Relaxed crystal structures

ZnTeO4 (P2/c), relaxed in r2SCANh:
{"group": "P2/c", "cell": {"a": 4.69, "b": 5.641, "c": 5.022, "beta": 94.08}, "sites": [["Zn", "2e", 0, 0.1536, 0.25], ["Te", "2f", 0.5, 0.6631, 0.25], ["O", "4g", 0.2411, 0.1249, 0.5929], ["O", "4g", 0.2832, 0.3965, 0.0625]]}

CdZn7Te8O32 (C2), relaxed in r2SCANh:
{"group": "C2", "cell": {"a": 13.295, "b": 11.336, "c": 9.475, "beta": 130.82}, "sites": [["Cd", "2a", 0, 0, 0], ["Zn", "2a", 0, 0.4896, 0], ["Zn", "2b", 0, 0.4922, 0.5], ["Zn", "2b", 0, 0.9899, 0.5], ["Zn", "4c", 0.2478, 0.3376, 0.7459], ["Zn", "4c", 0.2489, 0.3374, 0.2498], ["Te", "4c", 0.0007, 0.7453, 0.7487], ["Te", "4c", 0.0016, 0.246, 0.2547], ["Te", "4c", 0.2471, 0.5835, 0.4938], ["Te", "4c", 0.2484, 0.5836, 0.0031], ["O", "4c", 0.0768, 0.3518, 0.6961], ["O", "4c", 0.0784, 0.351, 0.2006], ["O", "4c", 0.0796, 0.8509, 0.6986], ["O", "4c", 0.0819, 0.8481, 0.2063], ["O", "4c", 0.0921, 0.6117, 0.2343], ["O", "4c", 0.0933, 0.1118, 0.7344], ["O", "4c", 0.0945, 0.6129, 0.7383], ["O", "4c", 0.0999, 0.117, 0.2473], ["O", "4c", 0.1528, 0.2133, 0.0094], ["O", "4c", 0.1547, 0.7154, 0.5123], ["O", "4c", 0.1557, 0.7174, 0.0137], ["O", "4c", 0.1573, 0.2168, 0.5185], ["O", "4c", 0.1706, 0.4788, 0.0559], ["O", "4c", 0.1718, 0.4786, 0.551], ["O", "4c", 0.1718, 0.9771, 0.5512], ["O", "4c", 0.1832, 0.972, 0.053]]}

Zn8MoTe7O32 (C2), relaxed in r2SCANh:
{"group": "C2", "cell": {"a": 13.289, "b": 11.301, "c": 9.372, "beta": 131.34}, "sites": [["Zn", "4c", 0.0018, 0, 0.7573], ["Zn", "4c", 0.0039, 0.505, 0.2641], ["Zn", "4c", 0.2486, 0.8443, 0.0037], ["Zn", "4c", 0.2498, 0.8431, 0.5004], ["Mo", "2a", 0, 0.2631, 0], ["Te", "2a", 0, 0.7505, 0], ["Te", "2b", 0, 0.2514, 0.5], ["Te", "2b", 0, 0.7539, 0.5], ["Te", "4c", 0.2459, 0.0887, 0.2425], ["Te", "4c", 0.2498, 0.5869, 0.2499], ["O", "4c", 0.0754, 0.356, 0.9455], ["O", "4c", 0.0773, 0.3561, 0.446], ["O", "4c", 0.0778, 0.8568, 0.9499], ["O", "4c", 0.0785, 0.8591, 0.4484], ["O", "4c", 0.0924, 0.6175, 0.9833], ["O", "4c", 0.093, 0.1179, 0.4846], ["O", "4c", 0.0946, 0.1156, 0.9834], ["O", "4c", 0.0949, 0.6206, 0.4885], ["O", "4c", 0.1535, 0.2214, 0.2584], ["O", "4c", 0.1574, 0.2211, 0.7664], ["O", "4c", 0.1574, 0.7204, 0.2662], ["O", "4c", 0.1578, 0.7234, 0.7675], ["O", "4c", 0.1677, 0.4813, 0.2955], ["O", "4c", 0.1687, 0.4818, 0.7967], ["O", "4c", 0.1733, 0.9804, 0.8016], ["O", "4c", 0.1737, 0.9831, 0.3041]]}

CaZn7Te8O32 (C2), relaxed in r2SCANh:
{"group": "C2", "cell": {"a": 13.315, "b": 11.32, "c": 9.514, "beta": 130.86}, "sites": [["Ca", "2a", 0, 0, 0], ["Zn", "2a", 0, 0.4869, 0], ["Zn", "2b", 0, 0.491, 0.5], ["Zn", "2b", 0, 0.988, 0.5], ["Zn", "4c", 0.2478, 0.3363, 0.7457], ["Zn", "4c", 0.2488, 0.3353, 0.2503], ["Te", "4c", 0.0012, 0.7439, 0.7493], ["Te", "4c", 0.0023, 0.2438, 0.2569], ["Te", "4c", 0.2461, 0.582, 0.4914], ["Te", "4c", 0.248, 0.5811, 0.004], ["O", "4c", 0.0764, 0.3502, 0.6954], ["O", "4c", 0.0785, 0.3485, 0.2014], ["O", "4c", 0.08, 0.8491, 0.6986], ["O", "4c", 0.0806, 0.8469, 0.205], ["O", "4c", 0.0914, 0.6103, 0.2332], ["O", "4c", 0.0935, 0.1098, 0.7336], ["O", "4c", 0.0947, 0.6111, 0.7396], ["O", "4c", 0.1014, 0.1152, 0.252], ["O", "4c", 0.1503, 0.209, 0.0072], ["O", "4c", 0.1542, 0.714, 0.5105], ["O", "4c", 0.1563, 0.716, 0.0138], ["O", "4c", 0.1579, 0.2156, 0.5207], ["O", "4c", 0.1702, 0.4769, 0.0574], ["O", "4c", 0.1718, 0.4775, 0.5507], ["O", "4c", 0.1721, 0.9751, 0.5518], ["O", "4c", 0.1852, 0.969, 0.0524]]}

Zn7BeTe8O32 (C2), relaxed in r2SCANh:
{"group": "C2", "cell": {"a": 13.033, "b": 11.27, "c": 9.352, "beta": 130.04}, "sites": [["Zn", "2a", 0, 0, 0], ["Zn", "2a", 0, 0.499, 0], ["Zn", "2b", 0, 0.4996, 0.5], ["Zn", "4c", 0.2482, 0.3458, 0.2471], ["Zn", "4c", 0.2498, 0.3471, 0.7484], ["Be", "2b", 0, 0.9446, 0.5], ["Te", "4c", 0.0048, 0.2543, 0.7537], ["Te", "4c", 0.0081, 0.7509, 0.2601], ["Te", "4c", 0.2385, 0.0872, 0.4986], ["Te", "4c", 0.2472, 0.5937, 0.9951], ["O", "4c", 0.0711, 0.8594, 0.6845], ["O", "4c", 0.078, 0.3606, 0.1999], ["O", "4c", 0.0803, 0.861, 0.2024], ["O", "4c", 0.0806, 0.3643, 0.7003], ["O", "4c", 0.0903, 0.1192, 0.2349], ["O", "4c", 0.0902, 0.6202, 0.7292], ["O", "4c", 0.1038, 0.126, 0.7468], ["O", "4c", 0.1038, 0.6196, 0.2406], ["O", "4c", 0.1477, 0.7265, 0.0011], ["O", "4c", 0.1487, 0.2243, 0.5102], ["O", "4c", 0.1519, 0.9835, 0.5462], ["O", "4c", 0.1583, 0.2276, 0.0209], ["O", "4c", 0.1621, 0.7218, 0.5179], ["O", "4c", 0.1699, 0.4854, 0.0477], ["O", "4c", 0.1726, 0.9863, 0.054], ["O", "4c", 0.176, 0.4829, 0.5456]]}

MgZn7Te8O32 (C2), relaxed in r2SCANh:
{"group": "C2", "cell": {"a": 13.265, "b": 11.264, "c": 9.377, "beta": 130.94}, "sites": [["Mg", "2a", 0, 0, 0], ["Zn", "2a", 0, 0.5014, 0], ["Zn", "2b", 0, 0.0016, 0.5], ["Zn", "2b", 0, 0.5016, 0.5], ["Zn", "4c", 0.2499, 0.348, 0.7504], ["Zn", "4c", 0.2499, 0.8478, 0.7501], ["Te", "4c", 0.0005, 0.256, 0.7506], ["Te", "4c", 0.0006, 0.7566, 0.2501], ["Te", "4c", 0.2495, 0.093, 0.4992], ["Te", "4c", 0.2493, 0.5927, 0.9994], ["O", "4c", 0.0785, 0.3618, 0.1991], ["O", "4c", 0.0785, 0.3623, 0.6991], ["O", "4c", 0.0782, 0.8624, 0.6991], ["O", "4c", 0.0778, 0.8631, 0.1976], ["O", "4c", 0.0923, 0.1217, 0.2338], ["O", "4c", 0.0928, 0.6229, 0.7347], ["O", "4c", 0.0942, 0.123, 0.7355], ["O", "4c", 0.0941, 0.6233, 0.2355], ["O", "4c", 0.1561, 0.2262, 0.5142], ["O", "4c", 0.156, 0.7264, 0.0147], ["O", "4c", 0.157, 0.2264, 0.0154], ["O", "4c", 0.157, 0.7269, 0.5152], ["O", "4c", 0.171, 0.4869, 0.051], ["O", "4c", 0.1713, 0.9869, 0.5506], ["O", "4c", 0.1716, 0.4871, 0.5511], ["O", "4c", 0.172, 0.9875, 0.0509]]}

HgZn7Te8O32 (C2), relaxed in r2SCANh:
{"group": "C2", "cell": {"a": 13.26, "b": 11.382, "c": 9.514, "beta": 130.59}, "sites": [["Hg", "2a", 0, 0, 0], ["Zn", "2a", 0, 0.4855, 0], ["Zn", "2b", 0, 0.4881, 0.5], ["Zn", "2b", 0, 0.9855, 0.5], ["Zn", "4c", 0.2477, 0.3341, 0.7443], ["Zn", "4c", 0.2488, 0.3343, 0.2506], ["Te", "4c", 0.002, 0.7407, 0.749], ["Te", "4c", 0.0028, 0.2424, 0.2572], ["Te", "4c", 0.2454, 0.5803, 0.491], ["Te", "4c", 0.2492, 0.5808, 0.0051], ["O", "4c", 0.0768, 0.3479, 0.6955], ["O", "4c", 0.0786, 0.3476, 0.2012], ["O", "4c", 0.0805, 0.8467, 0.6988], ["O", "4c", 0.0833, 0.8421, 0.2097], ["O", "4c", 0.0912, 0.607, 0.2339], ["O", "4c", 0.0925, 0.1077, 0.734], ["O", "4c", 0.0969, 0.6092, 0.7411], ["O", "4c", 0.1043, 0.1161, 0.2534], ["O", "4c", 0.1505, 0.2093, 0.0059], ["O", "4c", 0.1523, 0.7107, 0.5099], ["O", "4c", 0.1556, 0.714, 0.0134], ["O", "4c", 0.1575, 0.2136, 0.5201], ["O", "4c", 0.1714, 0.4753, 0.5505], ["O", "4c", 0.1711, 0.476, 0.0572], ["O", "4c", 0.1719, 0.9739, 0.5514], ["O", "4c", 0.1845, 0.9672, 0.0525]]}

Zn8WTe7O32 (C2), relaxed in r2SCANh:
{"group": "C2", "cell": {"a": 13.287, "b": 11.305, "c": 9.372, "beta": 131.27}, "sites": [["Zn", "4c", 0.0019, 0, 0.7567], ["Zn", "4c", 0.0032, 0.504, 0.2615], ["Zn", "4c", 0.2495, 0.8437, 0.4997], ["Zn", "4c", 0.2493, 0.8453, 0.0037], ["W", "2a", 0, 0.2614, 0], ["Te", "2a", 0, 0.7512, 0], ["Te", "2b", 0, 0.252, 0.5], ["Te", "2b", 0, 0.754, 0.5], ["Te", "4c", 0.247, 0.0891, 0.2445], ["Te", "4c", 0.2499, 0.5878, 0.25], ["O", "4c", 0.0754, 0.3572, 0.9449], ["O", "4c", 0.0778, 0.3569, 0.4471], ["O", "4c", 0.078, 0.8574, 0.95], ["O", "4c", 0.0784, 0.8592, 0.4485], ["O", "4c", 0.0931, 0.1186, 0.4847], ["O", "4c", 0.0927, 0.6182, 0.9837], ["O", "4c", 0.0945, 0.6206, 0.4874], ["O", "4c", 0.0947, 0.1165, 0.9848], ["O", "4c", 0.1537, 0.2218, 0.2592], ["O", "4c", 0.1571, 0.2217, 0.7662], ["O", "4c", 0.1573, 0.7211, 0.2659], ["O", "4c", 0.1577, 0.7237, 0.7668], ["O", "4c", 0.1686, 0.482, 0.2965], ["O", "4c", 0.169, 0.4824, 0.7967], ["O", "4c", 0.1729, 0.9814, 0.8015], ["O", "4c", 0.1731, 0.9837, 0.3036]]}
